Relaxed structures from a DFT study of these cases:
- B on Si's site with added H near the interface of SiO2 on Si(001)
- B on Si's site near the interface of SiO2 on Si(001)

They can include metastable forms and reference structures, such as a clean host or a free molecule. Learned potentials proposed many of the starting structures, and made any amorphous part.

A periodic cell (BH7O86Si165), relaxed in r2SCAN:
259
Lattice="12.1738 0 0 0 12.1738 0 -0.3008 0.1299 29.8115" pbc="T T T"
O 0.971 8.325 0.006
O 5.978 6.068 0.108
Si 9.361 11.252 0.112
O 3.813 1.388 0.219
Si 2.467 8.946 0.409
Si 2.263 0.923 0.546
O 10.418 10.09 0.48
Si 4.49 5.549 0.646
Si 11.731 7.678 0.638
Si 7.116 10.566 0.632
Si 5.293 1.919 0.705
Si 11.909 3.908 0.738
Si 7.465 6.615 0.68
Si 9.561 3.282 0.899
O 9.878 0.306 1.016
Si 2.325 10.98 1.686
Si 3.52 7.336 1.83
Si 6.115 0.077 1.931
Si 7.205 8.589 1.937
Si 10.908 9.433 1.927
Si 1.114 2.432 1.957
Si 8.413 4.962 2.044
Si 12.1 5.868 1.989
Si 4.823 3.733 2.078
Si 9.661 1.393 2.225
Si 5.326 8.007 3.247
Si 0.514 10.417 3.169
Si 4.174 11.558 3.155
Si 2.918 3.139 3.322
Si 1.763 6.64 3.266
Si 9.04 9.094 3.338
Si 7.804 0.687 3.442
Si 6.642 4.281 3.422
Si 10.246 5.553 3.395
Si 11.578 1.782 3.459
Si 1.12 8.549 4.549
Si 3.541 1.218 4.571
Si 4.75 9.8 4.638
Si 10.869 3.678 4.707
Si 2.358 4.916 4.73
Si 5.988 6.177 4.651
Si 8.439 10.96 4.68
Si 12.122 12.108 4.731
Si 7.2 2.476 4.8
Si 9.647 7.342 4.768
Si 1.774 0.609 6.027
Si 5.325 1.828 6.033
Si 4.194 5.529 6.047
Si 11.517 7.97 6.028
Si 2.925 9.155 5.98
Si 6.592 10.363 6.024
Si 9.054 3.074 6.095
Si 0.514 4.307 6.058
Si 7.795 6.735 6.069
Si 10.257 11.558 6.059
Si 9.663 1.23 7.413
Si 1.136 2.455 7.379
Si 4.767 3.674 7.388
Si 8.412 4.905 7.431
Si 12.092 6.136 7.404
Si 3.557 7.353 7.388
Si 7.2 8.554 7.426
Si 10.871 9.755 7.428
Si 2.349 10.964 7.389
Si 5.972 12.184 7.394
Si 7.81 0.634 8.742
Si 2.951 3.077 8.748
Si 11.488 1.867 8.761
Si 6.575 4.281 8.777
Si 10.257 5.524 8.76
Si 1.744 6.727 8.761
Si 5.377 7.935 8.779
Si 9.04 9.136 8.789
Si 0.522 10.391 8.765
Si 4.158 11.557 8.769
Si -0.084 0.053 10.122
Si 3.555 1.242 10.1
Si 7.218 2.459 10.115
Si 10.894 3.707 10.127
Si 2.369 4.897 10.121
Si 1.108 8.551 10.108
Si 4.756 9.742 10.145
Si 8.417 10.99 10.108
Si 5.949 6.099 10.164
Si 9.637 7.299 10.162
Si 1.736 0.662 11.488
Si 5.382 1.854 11.457
Si 9.044 3.106 11.463
Si 0.565 4.308 11.491
Si 7.794 6.68 11.515
Si 11.492 7.886 11.491
Si 2.929 9.084 11.487
Si 6.587 10.389 11.47
Si 10.244 11.624 11.454
Si 4.124 5.526 11.571
Si 5.992 0.055 12.832
Si 9.665 1.298 12.813
Si 7.124 8.536 12.802
Si 10.803 9.75 12.752
Si 2.325 10.948 12.757
Si 1.189 2.497 12.883
Si 4.792 3.649 12.857
Si 8.449 4.87 12.917
Si 0.119 6.136 12.902
Si 3.306 7.28 12.985
Si 10.399 5.504 14.139
Si 8.956 9.185 14.114
Si 0.494 10.291 14.07
Si 4.117 11.599 14.13
Si 7.828 0.745 14.174
Si 11.488 1.912 14.184
B 1.684 6.661 14.15
Si 5.277 7.938 14.163
Si 3.017 3.094 14.301
Si 6.57 4.241 14.287
Si 0.922 8.234 15.224
Si 2.357 5.114 15.398
Si 9.701 7.366 15.39
Si -0.101 12.16 15.379
Si 5.947 6.17 15.525
Si 4.885 9.845 15.511
Si 8.405 11.065 15.452
Si 3.58 1.147 15.642
Si 10.909 3.715 15.623
Si 7.149 2.403 15.75
H 2.272 8.482 16.048
Si 7.941 6.589 16.652
Si 10.339 11.398 16.71
Si 1.753 0.11 16.769
Si 0.701 4.331 16.845
Si 11.288 8.379 16.81
Si 6.5 10.961 16.81
Si 8.889 3.558 16.886
Si 4.155 5.634 16.937
Si 3.111 9.469 16.946
Si 5.543 1.064 17.009
O 8.284 5.067 17.148
O 10.868 9.909 17.137
O 2.172 10.736 17.188
H 4.509 4.361 17.637
O 0.431 5.719 17.65
O 7.918 7.659 17.889
H 10.109 12.209 17.936
O 1.138 3.271 18.018
O 1.316 0.691 18.228
O 6.868 10.15 18.205
O 11.401 7.821 18.34
O 3.184 8.55 18.281
O 9.244 3.11 18.426
Si 4.176 7.288 18.676
Si 11.722 6.329 18.847
Si 7.072 8.661 18.822
Si 1.611 2.078 18.994
O 10.355 5.496 18.994
O 5.611 7.988 18.973
Si 4.62 1.34 19.211
O 3.212 2.183 19.247
Si 9.663 4.165 19.592
O 4.328 12.004 19.789
O 3.725 6.71 20.146
O 5.627 2.119 20.215
O 0.415 6.337 20.19
O 7.877 8.803 20.212
O 0.78 2.032 20.385
O 8.389 4.638 20.435
O 10.761 3.447 20.498
H 2.138 11.006 20.594
O 6.064 5.702 20.815
O 10.606 0.889 21.114
O 8.013 1.464 21.074
H 2.415 7.967 21.109
O 8.749 11.141 21.109
Si 3.472 11.388 21.052
Si 11.546 2.221 21.159
Si 4.708 6.35 21.41
Si 6.567 2.018 21.526
Si 7.271 4.916 21.541
Si 8.145 9.701 21.534
Si 9.133 0.439 21.635
Si 0.544 6.94 21.678
O 4.216 10.094 21.678
O 1.727 8.035 21.778
O 6.745 3.505 22.14
O 11.327 7.651 22.071
O 3.367 0.356 22.198
O 5.077 7.701 22.203
O 3.996 5.245 22.343
O 6.733 9.831 22.298
O 9.205 9.042 22.539
O 0.79 5.669 22.649
Si 5.251 9.262 22.587
O 5.882 1.062 22.651
O 11.795 2.657 22.699
O 7.781 5.838 22.773
Si 4.352 1.13 23.215
O 3.917 2.68 23.176
O 9.976 4.573 23.195
Si 10.399 8.236 23.241
O 9.048 0.514 23.251
Si 3.88 4.225 23.596
Si 11.008 3.505 23.836
Si 8.962 5.645 23.866
O 9.744 7.034 24.116
Si 1.08 5.296 24.186
O 11.297 9.146 24.241
O 5.002 9.434 24.187
O 2.457 4.484 24.304
O 11.308 0.227 24.461
Si 9.856 0.921 24.581
O 4.252 0.442 24.684
O 10.102 2.51 24.726
O -0.09 4.311 24.735
O 5.049 4.509 24.687
O 1.141 6.656 25.038
O 1.705 11.987 24.966
O 4.809 7.053 25.123
O 8.395 5.099 25.268
Si 5.443 8.505 25.447
O 7.07 8.49 25.601
Si 0.229 12.154 25.611
Si 3.094 12.271 25.764
O 9.065 0.439 25.883
Si 4.949 5.624 25.86
Si 11.186 9.377 25.851
O 9.593 9.424 26.108
O -0.238 10.751 26.313
Si 1.124 7.371 26.486
O 2.268 8.517 26.5
O 0.321 1.319 26.562
O 11.871 8.133 26.649
Si 8.074 9.262 26.623
O 2.917 1.391 26.732
Si 7.752 5.075 26.745
O 6.287 5.754 26.746
O 3.317 11.001 26.734
O 3.679 5.261 26.77
O 7.456 10.75 26.811
O 4.825 8.971 26.874
O 7.45 3.556 27.19
Si 8.279 12.095 27.176
Si 3.33 9.473 27.257
Si 1.564 1.927 27.457
O 1.758 3.548 27.611
O 1.388 6.206 27.6
O 7.271 1.037 27.745
Si 2.482 5.005 27.816
O 8.736 5.876 27.757
O 8.163 8.469 28.027
Si 7.282 2.513 28.404
O 9.323 11.731 28.358
Si 8.738 7.15 28.795
O 3.024 9.373 28.845
O 1.274 1.212 28.884
H -0.162 4.275 29.14
O 5.89 2.602 29.244
H 6.027 10.481 29.201
O 8.559 2.791 29.349
O 3.165 5.147 29.279
O 10.268 7.424 29.323

A periodic cell (BH7O86Si165, charge -1, net moment 1 μB), relaxed in r2SCAN:
259
Lattice="12.1738 0 0 0 12.1738 0 -0.3008 0.1299 29.8115" pbc="T T T"
O 5.974 6.076 0.099
Si 9.357 11.26 0.112
O 3.808 1.398 0.207
Si 2.461 8.952 0.408
Si 2.259 0.93 0.546
O 10.413 10.097 0.476
Si 4.488 5.558 0.646
Si 11.727 7.686 0.636
Si 7.112 10.576 0.632
Si 5.286 1.926 0.702
Si 11.903 3.914 0.737
Si 7.46 6.622 0.681
Si 9.555 3.291 0.896
O 9.877 0.317 1.007
Si 2.32 10.987 1.683
Si 3.515 7.344 1.829
Si 6.109 0.087 1.931
Si 7.199 8.598 1.934
Si 10.904 9.44 1.925
Si 1.111 2.44 1.955
Si 8.408 4.969 2.044
Si 12.096 5.875 1.986
Si 4.82 3.741 2.075
Si 9.656 1.402 2.221
Si 5.321 8.016 3.245
Si 0.509 10.424 3.166
Si 4.167 11.566 3.153
Si 2.914 3.146 3.319
Si 1.757 6.648 3.263
Si 9.035 9.101 3.335
Si 7.801 0.696 3.44
Si 6.636 4.29 3.422
Si 10.243 5.56 3.394
Si 11.573 1.792 3.457
Si 1.116 8.556 4.548
Si 3.536 1.227 4.569
Si 4.745 9.808 4.638
Si 10.866 3.686 4.706
Si 2.355 4.923 4.728
Si 5.983 6.188 4.651
Si 8.433 10.968 4.679
Si 12.117 12.116 4.728
Si 7.195 2.484 4.801
Si 9.643 7.35 4.767
Si 1.77 0.617 6.026
Si 5.32 1.835 6.033
Si 4.19 5.537 6.046
Si 11.513 7.978 6.028
Si 2.921 9.161 5.981
Si 6.587 10.369 6.024
Si 9.051 3.081 6.095
Si 0.512 4.314 6.059
Si 7.79 6.742 6.07
Si 10.253 11.565 6.057
Si 9.659 1.237 7.411
Si 1.133 2.461 7.38
Si 4.763 3.684 7.385
Si 8.41 4.913 7.431
Si 12.09 6.145 7.403
Si 3.554 7.36 7.388
Si 7.197 8.562 7.425
Si 10.868 9.762 7.429
Si 2.345 10.972 7.387
Si 5.968 12.192 7.392
Si 7.806 0.64 8.739
Si 2.949 3.084 8.748
Si 11.482 1.873 8.76
Si 6.571 4.29 8.776
Si 10.256 5.529 8.76
Si 1.74 6.735 8.763
Si 5.375 7.941 8.779
Si 9.037 9.142 8.79
Si 0.52 10.398 8.767
Si 4.153 11.565 8.768
Si -0.088 0.06 10.121
Si 3.551 1.25 10.099
Si 7.215 2.466 10.114
Si 10.892 3.713 10.124
Si 2.363 4.902 10.121
Si 1.104 8.558 10.109
Si 4.752 9.749 10.146
Si 8.412 10.999 10.104
Si 5.946 6.107 10.166
Si 9.638 7.304 10.164
Si 10.237 11.628 11.448
Si 1.736 0.665 11.485
Si 5.38 1.86 11.454
Si 9.045 3.11 11.46
Si 0.56 4.313 11.492
Si 7.794 6.687 11.515
Si 11.492 7.889 11.494
Si 2.927 9.09 11.49
Si 6.585 10.394 11.468
Si 4.119 5.533 11.571
Si 5.991 0.058 12.83
Si 9.665 1.301 12.806
Si 7.127 8.543 12.799
Si 10.809 9.757 12.751
Si 2.325 10.958 12.756
Si 1.19 2.498 12.882
Si 4.788 3.654 12.852
Si 8.45 4.875 12.915
Si 0.12 6.143 12.904
Si 3.305 7.283 12.99
Si 10.399 5.509 14.138
B 1.682 6.664 14.149
Si 8.962 9.189 14.111
Si 0.494 10.288 14.065
Si 4.123 11.597 14.127
Si 7.83 0.747 14.171
Si 11.486 1.907 14.181
Si 5.277 7.949 14.159
Si 3.018 3.094 14.303
Si 6.564 4.248 14.283
Si 0.881 8.239 15.198
Si 2.356 5.119 15.395
Si 9.702 7.369 15.389
Si 8.412 11.069 15.448
Si -0.093 12.156 15.373
Si 5.94 6.176 15.518
Si 4.891 9.854 15.513
Si 3.579 1.141 15.638
Si 10.906 3.713 15.609
Si 7.145 2.407 15.743
H 2.29 8.467 16.03
Si 7.937 6.588 16.636
Si 10.347 11.397 16.699
Si 1.76 0.087 16.762
Si 0.698 4.322 16.831
Si 11.286 8.382 16.796
Si 6.503 10.96 16.798
Si 8.887 3.561 16.873
Si 4.152 5.64 16.935
Si 3.113 9.443 16.926
Si 5.547 1.058 16.996
O 8.284 5.068 17.145
O 10.858 9.908 17.148
O 2.174 10.716 17.178
H 4.516 4.376 17.649
O 0.427 5.696 17.66
O 7.913 7.649 17.885
H 10.116 12.214 17.921
O 1.137 3.25 17.997
O 1.33 0.669 18.229
O 6.871 10.146 18.198
O 11.415 7.823 18.331
O 3.197 8.565 18.298
O 9.246 3.115 18.418
Si 4.177 7.296 18.672
Si 11.72 6.331 18.839
Si 7.073 8.658 18.812
Si 1.613 2.065 18.978
O 10.346 5.512 19.005
O 5.617 7.982 18.993
Si 4.625 1.344 19.195
O 3.212 2.181 19.246
Si 9.661 4.171 19.581
O 4.341 12.011 19.792
O 3.722 6.71 20.144
O 5.625 2.128 20.21
O 0.411 6.337 20.187
O 7.885 8.802 20.203
O 0.777 2.029 20.371
O 8.387 4.629 20.437
O 10.759 3.451 20.49
H 2.144 11.01 20.583
O 6.062 5.699 20.816
Si 3.477 11.391 21.042
O 10.604 0.892 21.111
O 8.01 1.466 21.073
Si 11.546 2.224 21.144
H 2.411 7.973 21.093
O 8.746 11.143 21.105
Si 4.705 6.352 21.402
Si 6.563 2.021 21.52
Si 7.27 4.914 21.539
Si 8.146 9.699 21.522
Si 9.131 0.442 21.628
Si 0.546 6.942 21.67
O 4.216 10.096 21.674
O 1.732 8.033 21.773
O 6.742 3.505 22.144
O 11.333 7.656 22.072
O 3.363 0.352 22.197
O 5.077 7.699 22.205
O 3.995 5.246 22.34
O 6.735 9.826 22.291
O 9.207 9.046 22.533
O 5.878 1.063 22.646
O 0.791 5.673 22.645
Si 5.252 9.261 22.579
O 11.797 2.66 22.687
O 7.781 5.837 22.771
O 9.047 0.513 23.247
Si 4.349 1.13 23.209
O 3.913 2.68 23.176
O 9.979 4.578 23.191
Si 10.399 8.241 23.236
Si 3.879 4.227 23.591
Si 11.011 3.506 23.824
Si 8.963 5.648 23.862
O 9.742 7.038 24.111
Si 1.08 5.298 24.18
O 11.294 9.152 24.238
O 5.003 9.438 24.179
O 2.458 4.488 24.302
O 11.309 0.229 24.456
Si 9.856 0.923 24.575
O 4.252 0.445 24.68
O 10.103 2.512 24.714
O -0.089 4.31 24.727
O 5.048 4.512 24.683
O 1.137 6.659 25.034
O 1.703 11.989 24.962
O 4.807 7.058 25.117
O 8.398 5.103 25.266
Si 5.441 8.51 25.44
O 7.068 8.496 25.596
Si 0.228 12.159 25.608
Si 11.184 9.381 25.848
Si 3.093 12.274 25.76
O 9.068 0.443 25.879
Si 4.948 5.629 25.854
O 9.591 9.427 26.107
O -0.24 10.756 26.31
Si 1.123 7.375 26.481
O 2.267 8.52 26.491
O 0.321 1.324 26.557
O 11.87 8.137 26.644
Si 8.071 9.267 26.62
O 2.915 1.394 26.727
Si 7.751 5.081 26.742
O 6.286 5.762 26.737
O 3.315 11.003 26.729
O 3.678 5.267 26.764
O 7.456 10.757 26.802
O 4.823 8.975 26.867
O 7.445 3.563 27.184
Si 8.278 12.101 27.173
Si 3.327 9.475 27.254
Si 1.564 1.931 27.456
O 1.759 3.552 27.605
O 1.387 6.209 27.593
O 7.269 1.045 27.733
Si 2.482 5.01 27.814
O 8.732 5.885 27.753
O 8.157 8.474 28.022
Si 7.277 2.519 28.401
O 9.319 11.736 28.354
Si 8.733 7.157 28.797
O 3.019 9.375 28.84
O 1.27 1.215 28.88
H -0.17 4.28 29.137
O 5.882 2.605 29.234
H 6.029 10.496 29.195
O 8.553 2.799 29.343
O 3.166 5.155 29.273
O 10.265 7.434 29.316
O 0.665 8.461 29.807

A periodic cell (BH7O86Si165), relaxed in r2SCAN:
259
Lattice="12.1738 0 0 0 12.1738 0 -0.3008 0.1299 29.8115" pbc="T T T"
O 0.976 8.328 0.006
O 5.986 6.07 0.109
Si 9.365 11.253 0.116
O 3.823 1.39 0.22
Si 2.471 8.952 0.411
Si 2.272 0.925 0.548
O 10.425 10.095 0.487
Si 4.497 5.553 0.647
Si 11.735 7.681 0.64
Si 7.122 10.566 0.639
Si 5.302 1.921 0.709
Si 11.917 3.909 0.744
Si 7.473 6.616 0.683
Si 9.569 3.286 0.904
O 9.879 0.313 1.013
Si 2.333 10.982 1.692
Si 3.527 7.34 1.831
Si 6.122 0.079 1.938
Si 7.214 8.589 1.944
Si 10.915 9.435 1.933
Si 1.123 2.432 1.961
Si 8.421 4.964 2.049
Si 12.107 5.871 1.993
Si 4.83 3.736 2.081
Si 9.667 1.395 2.228
Si 0.522 10.417 3.176
Si 4.183 11.558 3.162
Si 2.927 3.138 3.328
Si 1.772 6.641 3.269
Si 5.334 8.007 3.253
Si 9.049 9.094 3.346
Si 7.813 0.687 3.45
Si 6.649 4.282 3.427
Si 10.254 5.554 3.401
Si 11.586 1.781 3.462
Si 3.55 1.218 4.579
Si 1.13 8.547 4.556
Si 4.76 9.799 4.646
Si 10.878 3.677 4.711
Si 2.367 4.916 4.734
Si 5.997 6.177 4.659
Si 8.449 10.961 4.69
Si -0.044 12.108 4.737
Si 7.207 2.477 4.808
Si 9.656 7.342 4.776
Si 1.783 0.607 6.035
Si 5.334 1.825 6.043
Si 11.526 7.969 6.035
Si 2.935 9.152 5.988
Si 6.603 10.36 6.034
Si 9.063 3.074 6.101
Si 0.524 4.305 6.063
Si 4.202 5.526 6.055
Si 7.804 6.734 6.079
Si 10.268 11.558 6.069
Si 9.675 1.233 7.423
Si 1.144 2.453 7.386
Si 4.774 3.671 7.399
Si 8.423 4.904 7.44
Si -0.071 6.134 7.41
Si 3.566 7.349 7.397
Si 7.212 8.552 7.44
Si 10.882 9.752 7.437
Si 2.357 10.96 7.397
Si 5.982 12.181 7.405
Si 7.823 0.631 8.75
Si 11.5 1.87 8.774
Si 2.955 3.074 8.76
Si 6.585 4.276 8.786
Si 10.269 5.522 8.77
Si 1.753 6.724 8.771
Si 5.386 7.931 8.791
Si 9.056 9.132 8.804
Si 0.532 10.385 8.776
Si 4.166 11.55 8.778
Si -0.077 0.049 10.128
Si 3.56 1.235 10.107
Si 7.23 2.454 10.124
Si 10.914 3.714 10.145
Si 2.374 4.894 10.134
Si 1.119 8.545 10.122
Si 8.43 10.989 10.119
Si 5.961 6.093 10.174
Si 9.658 7.293 10.179
Si 4.759 9.735 10.159
Si 1.742 0.649 11.495
Si 5.392 1.838 11.459
Si 9.061 3.102 11.471
Si 0.576 4.331 11.526
Si 7.81 6.675 11.522
Si 11.511 7.882 11.517
Si 2.933 9.076 11.51
Si 6.597 10.382 11.474
Si 10.258 11.617 11.469
Si 4.131 5.523 11.577
Si 9.676 1.295 12.825
Si 4.808 3.639 12.849
Si 7.134 8.527 12.803
Si 10.818 9.745 12.771
Si 2.318 10.941 12.78
Si 5.988 12.212 12.84
Si 1.196 2.492 12.881
Si 8.47 4.866 12.924
Si 0.162 6.164 12.963
Si 3.334 7.272 13.01
Si 8.957 9.182 14.113
Si 0.491 10.272 14.101
Si 4.125 11.555 14.143
Si 7.832 0.73 14.169
Si 11.507 1.899 14.198
Si 10.415 5.526 14.159
B 1.727 6.697 14.223
Si 5.293 7.953 14.167
Si 3.037 3.052 14.287
Si 6.585 4.232 14.28
Si 2.435 5.085 15.382
Si 9.694 7.377 15.415
Si 1.143 8.351 15.396
Si -0.101 12.143 15.398
Si 5.961 6.162 15.502
Si 8.37 11.046 15.452
Si 3.575 1.116 15.637
Si 10.899 3.711 15.629
Si 4.763 9.779 15.564
Si 7.138 2.385 15.737
Si 7.93 6.578 16.667
Si 10.306 11.407 16.71
Si 1.76 0.078 16.791
Si 0.752 4.24 16.779
Si 11.3 8.428 16.767
Si 2.793 9.305 16.772
Si 6.436 10.919 16.786
Si 8.864 3.537 16.886
Si 4.214 5.581 16.948
Si 5.535 1.043 16.995
H 0.959 6.535 17.131
O 8.289 5.053 17.161
O 10.844 9.927 17.181
O 2.223 10.756 17.275
H 4.591 4.305 17.63
O 0.55 5.796 17.635
O 7.856 7.609 17.936
H 10.071 12.234 17.925
O 1.112 3.364 18.108
O 3.017 8.393 18.148
O 1.278 0.757 18.199
O 6.891 10.155 18.186
O 11.387 7.807 18.31
O 9.2 3.066 18.43
Si 4.123 7.287 18.625
Si 7.016 8.667 18.816
O 10.469 5.356 18.863
Si 11.692 6.362 18.882
O 5.515 8.073 18.925
Si 1.608 2.101 19.011
Si 4.624 1.346 19.194
O 3.211 2.195 19.239
Si 9.666 4.121 19.567
O 4.336 12.022 19.797
O 3.715 6.714 20.121
O 5.638 2.134 20.189
O 0.391 6.335 20.199
O 7.804 8.8 20.222
O 0.781 2.039 20.403
O 8.446 4.745 20.391
O 10.728 3.412 20.513
H 2.132 11.043 20.593
O 6.085 5.745 20.778
Si 3.47 11.408 21.049
O 10.616 0.863 21.129
O 8.026 1.462 21.06
H 2.43 7.948 21.095
O 8.738 11.132 21.113
Si 11.543 2.201 21.174
Si 4.716 6.369 21.375
Si 6.582 2.037 21.496
Si 7.3 4.961 21.496
Si 8.113 9.699 21.533
Si 9.132 0.429 21.637
Si 0.542 6.962 21.691
O 1.724 8.052 21.744
O 4.198 10.109 21.682
O 6.791 3.536 22.071
O 11.323 7.674 22.059
O 3.376 0.376 22.197
O 5.069 7.718 22.182
O 4.023 5.254 22.314
O 6.716 9.854 22.32
O 9.179 9.023 22.524
O 5.894 1.104 22.64
O 0.785 5.688 22.648
Si 5.234 9.275 22.588
O 11.794 2.656 22.706
O 7.797 5.859 22.751
Si 4.364 1.154 23.206
O 3.922 2.702 23.162
O 9.979 4.576 23.197
Si 10.385 8.246 23.236
O 9.045 0.519 23.253
Si 3.894 4.247 23.576
Si 11.009 3.508 23.842
Si 8.962 5.651 23.859
O 9.754 7.034 24.113
Si 1.085 5.307 24.185
O 11.283 9.161 24.229
O 4.982 9.435 24.188
O 2.47 4.511 24.28
O 11.313 0.238 24.456
Si 9.858 0.925 24.583
O 4.261 0.465 24.676
O 10.101 2.516 24.731
O -0.081 4.316 24.73
O 5.059 4.525 24.672
O 1.143 6.668 25.034
O 1.711 11.999 24.959
O 4.806 7.059 25.124
O 8.383 5.109 25.257
Si 5.438 8.512 25.448
O 7.065 8.501 25.598
Si 0.235 12.163 25.606
Si 11.182 9.386 25.843
Si 3.102 12.284 25.756
O 9.073 0.436 25.885
Si 4.951 5.629 25.856
O 9.59 9.43 26.104
O -0.235 10.758 26.301
Si 1.126 7.382 26.484
O 2.267 8.531 26.497
O 0.327 1.323 26.562
O 11.87 8.141 26.637
Si 8.071 9.268 26.623
O 2.922 1.402 26.727
Si 7.752 5.082 26.742
O 6.285 5.759 26.746
O 3.325 11.011 26.722
O 3.679 5.255 26.759
O 7.456 10.757 26.813
O 4.824 8.977 26.877
O 7.456 3.564 27.19
Si 8.285 12.098 27.18
Si 3.33 9.486 27.256
Si 1.57 1.932 27.459
O 1.759 3.554 27.612
O 1.394 6.214 27.593
O 7.282 1.046 27.745
O 8.74 5.886 27.747
Si 2.486 5.01 27.814
O 8.165 8.473 28.025
Si 7.291 2.52 28.407
O 9.327 11.728 28.36
Si 8.742 7.155 28.794
O 3.021 9.389 28.843
O 1.285 1.213 28.884
H -0.156 4.276 29.145
O 5.9 2.605 29.248
H 6.032 10.481 29.208
O 8.569 2.802 29.349
O 3.175 5.157 29.273
O 10.273 7.43 29.322
